Relaxed surfaces of CaNiH3 (Pm-3m)

Miller indices refer to the conventional cell with roughly a = 3.5 Å. A slab's termination, or an adsorbate's site, needn't be the most stable one. Unless it was free, the lattice is the bulk crystal's, which may come from another functional.

A (110) slab (6 Ca, 18 H and 6 Ni atoms), relaxed in r2SCAN:
30
Lattice="3.4993 0 0 0 4.9488 0 0 0 29.8663" pbc="T T F"
H 1.75 1.135 7.704
Ca 0 2.41 8.602
H 0 4.894 8.814
Ni 1.75 0.061 8.901
H 1.75 3.735 9.921
H 1.75 1.278 10.074
Ca 0 0.015 11.221
H 0 2.506 11.213
Ni 1.75 2.488 11.219
H 1.75 3.711 12.436
H 1.75 1.242 12.495
H 0 0.003 13.703
Ni 1.75 0.012 13.706
Ca 0 2.481 13.687
H 1.75 1.25 14.949
H 1.75 3.724 14.917
Ca 0 0.006 16.179
H 0 2.478 16.164
Ni 1.75 2.487 16.16
H 1.75 1.236 17.43
H 1.75 3.716 17.371
Ni 1.75 0.014 18.647
Ca 0 2.489 18.646
H 0 0.032 18.653
H 1.75 3.752 19.792
H 1.75 1.26 19.945
Ni 1.75 2.535 20.966
H 0 2.419 21.052
Ca 0 4.884 21.265
H 1.75 3.609 22.162

A (110) slab (6 Ca, 18 H and 6 Ni atoms), relaxed in r2SCAN with the first 10 atoms held:
30
Lattice="3.4993 0 0 0 4.9488 0 0 0 28.6291" pbc="T T F"
Ca 0 0 12.459
H 0 2.474 12.459
Ni 1.75 2.474 12.459
H 1.75 1.237 13.696
H 1.75 3.712 13.696
H 0 0 14.933
Ni 1.75 0 14.933
Ca 0 2.474 14.933
H 1.75 1.237 16.17
H 1.75 3.712 16.17
Ca 0 0 7.43
H 0 2.474 7.406
Ni 1.75 2.474 7.7
H 1.75 1.182 8.731
H 1.75 3.767 8.731
H 0 0 9.989
Ni 1.75 0 9.977
Ca 0 2.474 9.976
H 1.75 1.233 11.234
H 1.75 3.716 11.234
Ca 0 0 17.401
H 0 2.474 17.438
Ni 1.75 2.474 17.396
H 1.75 1.217 18.616
H 1.75 3.732 18.616
H 0 0 19.753
Ni 1.75 0 19.779
Ca 0 2.474 20.109
H 1.75 1.153 20.862
H 1.75 3.795 20.862

A (211) slab (8 Ca, 24 H and 8 Ni atoms), relaxed in r2SCAN:
40
Lattice="4.9488 0 0 0 6.061 0 0 0 26.4487" pbc="T T F"
H 0.829 0.02 7.561
Ca 0.047 2.132 8.201
H 2.546 2.072 8.335
Ni 0.054 5.112 8.509
H 1.253 4.014 9.01
H 3.828 4.112 9.002
Ca 2.467 6.049 9.486
Ni 2.495 3.017 9.638
H 4.892 0.088 9.768
H 1.226 2.017 10.387
H 3.725 2.062 10.38
Ni 0.01 1.045 11.111
H 2.494 4.012 11.053
Ca 0.021 4.064 11.112
H 3.717 0.016 11.801
H 1.268 6.06 11.801
H 0.016 2.012 12.503
Ca 2.487 2.016 12.49
Ni 2.49 5.064 12.496
H 1.252 4.034 13.227
H 3.726 4.047 13.222
H 2.49 0.008 13.945
Ca 0.013 0.004 13.959
Ni 0.016 3.017 13.953
H 1.243 2.004 14.648
H 3.742 2.021 14.647
Ni 2.485 0.976 15.338
Ca 2.496 4.018 15.337
H 0.02 4.07 15.396
H 3.7 0.004 16.062
H 1.251 6.02 16.069
H 2.418 1.932 16.681
Ni 0.02 5.064 16.811
Ca 4.942 2.033 16.963
H 1.354 3.969 17.446
H 3.727 4.067 17.439
Ni 2.528 2.969 17.94
H 0.072 6.009 18.114
Ca 2.521 5.949 18.247
H 3.303 2 18.888

A (221) slab (18 Ca, 54 H and 18 Ni atoms), relaxed in r2SCAN with the first 36 atoms held:
90
Lattice="7.8247 0 0 -3.1299 9.3896 0 0 0 25.5179" pbc="T T F"
H 3.912 0 11.009
Ni -0.782 2.347 11.009
H 3.13 2.347 11.009
H 2.347 4.695 11.009
Ni -2.347 7.042 11.009
H 1.565 7.042 11.009
Ca 1.565 0.522 11.593
H 0.782 2.869 11.593
Ca 0 5.216 11.593
H -0.782 7.564 11.593
H 7.042 1.043 12.176
Ni 2.347 3.391 12.176
H 6.26 3.391 12.176
H 5.477 5.738 12.176
Ni 0.782 8.086 12.176
H 4.695 8.086 12.176
Ca 4.695 1.565 12.759
H 3.912 3.912 12.759
Ca 3.13 6.26 12.759
H 2.347 8.607 12.759
H 2.347 2.087 13.342
H 1.565 4.434 13.342
Ni 5.477 4.434 13.342
H 0.782 6.781 13.342
H 0 9.129 13.342
Ni 3.912 9.129 13.342
H 0.782 0.261 13.925
Ca 0 2.608 13.925
H -0.782 4.956 13.925
Ca -1.565 7.303 13.925
Ni 2.347 0.782 14.509
H 6.26 0.782 14.509
H 5.477 3.13 14.509
Ni 0.782 5.477 14.509
H 4.695 5.477 14.509
H 3.912 7.825 14.509
H 4.354 8.858 7.582
H 0.649 1.59 7.727
H -0.834 6.182 7.703
Ca 6.224 2.112 8.095
Ca 4.686 6.606 8.107
Ni 2.852 8.75 8.077
H 5.678 4.396 8.181
H 4.709 0.22 8.63
Ni 0.632 0.319 8.731
H 2.373 7.271 8.676
H 3.934 2.507 8.803
Ni -0.836 5.015 8.813
H 3.113 4.982 8.797
Ca 1.651 3.104 9.127
Ca 0.067 7.822 9.085
H 2.224 0.703 9.245
H 0.697 5.428 9.277
Ni 3.916 1.274 9.827
H -0.735 3.694 9.812
Ni 2.366 5.973 9.834
H -2.37 8.386 9.764
H -0.055 1.329 9.917
H -1.598 6.033 9.927
Ca 4.667 4.148 10.409
H 5.5 1.843 10.454
H 3.936 6.545 10.462
Ca 3.14 8.859 10.524
Ca 3.127 3.639 14.994
H 3.89 1.312 15.061
H 2.308 5.998 15.061
Ca 1.602 8.344 15.109
H 0.812 4.225 15.601
H -0.777 8.918 15.59
Ni 5.491 1.797 15.693
H -0.063 6.525 15.711
Ni 3.915 6.493 15.681
H 1.56 1.872 15.753
H -2.246 7.039 16.241
H -0.638 2.373 16.275
Ca 6.213 4.625 16.434
Ca 4.635 9.346 16.39
H 5.475 0.554 16.726
H 3.176 7.476 16.708
Ni -0.779 7.643 16.704
Ni 0.874 3.009 16.789
H 4.695 2.824 16.855
H 3.922 5.173 16.878
H 0.639 7.945 17.336
Ca 3.238 0.909 17.411
Ni 3.423 3.723 17.441
Ca 1.583 5.787 17.421
H 0.115 4.014 17.801
H -1.499 8.581 17.803
H 2.16 2.904 17.94

A (210) slab (14 Ca, 42 H and 14 Ni atoms), relaxed in r2SCAN:
70
Lattice="6.9986 0 0 0 7.8247 0 0 0 25.9746" pbc="T T F"
Ca 0.005 0.12 7.675
H 1.726 3.783 7.664
H 6.926 2.344 8.333
H 3.587 2.385 8.33
H 5.417 6.224 8.346
H 1.602 6.335 8.367
Ni 1.716 2.427 8.462
Ni 5.259 2.298 8.57
Ca 3.476 4.753 8.895
Ca 0.03 4.655 9.046
H 5.292 0.718 9.121
H 1.706 0.915 9.084
Ni 5.263 6.996 9.829
H 5.254 3.251 9.892
Ni 1.734 7.007 9.852
H 3.484 6.997 9.874
H 0.017 7.058 9.915
H 1.746 3.144 9.964
Ca 3.5 1.526 10.548
H 5.255 5.486 10.646
Ca 6.991 1.584 10.695
H 1.745 5.443 10.661
Ni 1.764 3.924 11.437
H 3.511 3.933 11.441
Ni 5.239 3.933 11.434
H 1.753 7.809 11.402
H 5.245 7.796 11.433
H 6.987 3.938 11.458
H 5.239 2.35 12.217
H 1.759 2.355 12.218
Ca 0.002 6.263 12.213
Ca 3.498 6.255 12.172
Ni 1.748 0.787 12.996
H 3.498 0.783 12.973
Ni 5.248 0.777 12.979
H 6.997 0.782 13.002
H 1.751 4.685 12.986
H 5.251 4.704 12.989
Ca 3.502 3.127 13.761
Ca 6.998 3.135 13.803
H 1.74 7.04 13.758
H 5.258 7.034 13.757
H 1.746 1.593 14.541
H 0.012 5.456 14.534
Ni 1.739 5.456 14.54
H 3.488 5.452 14.517
Ni 5.264 5.466 14.537
H 5.252 1.581 14.572
H 1.755 3.904 15.329
H 5.245 3.947 15.314
Ca 3.492 7.806 15.279
Ca 0.001 0.039 15.426
H 5.246 6.246 16.01
H 3.517 2.332 16.06
Ni 1.764 2.394 16.146
Ni 5.233 2.382 16.122
H 6.983 2.392 16.1
H 1.755 6.139 16.083
H 5.206 0.65 16.891
H 1.793 0.847 16.853
Ca 3.529 4.735 16.928
Ca 6.975 4.637 17.08
Ni 1.759 7.092 17.404
Ni 5.216 6.963 17.512
H 5.101 3.055 17.608
H 1.918 3.165 17.629
H 0.088 7.004 17.644
H 3.427 7.045 17.642
Ca 3.505 1.445 18.299
H 5.225 5.607 18.311
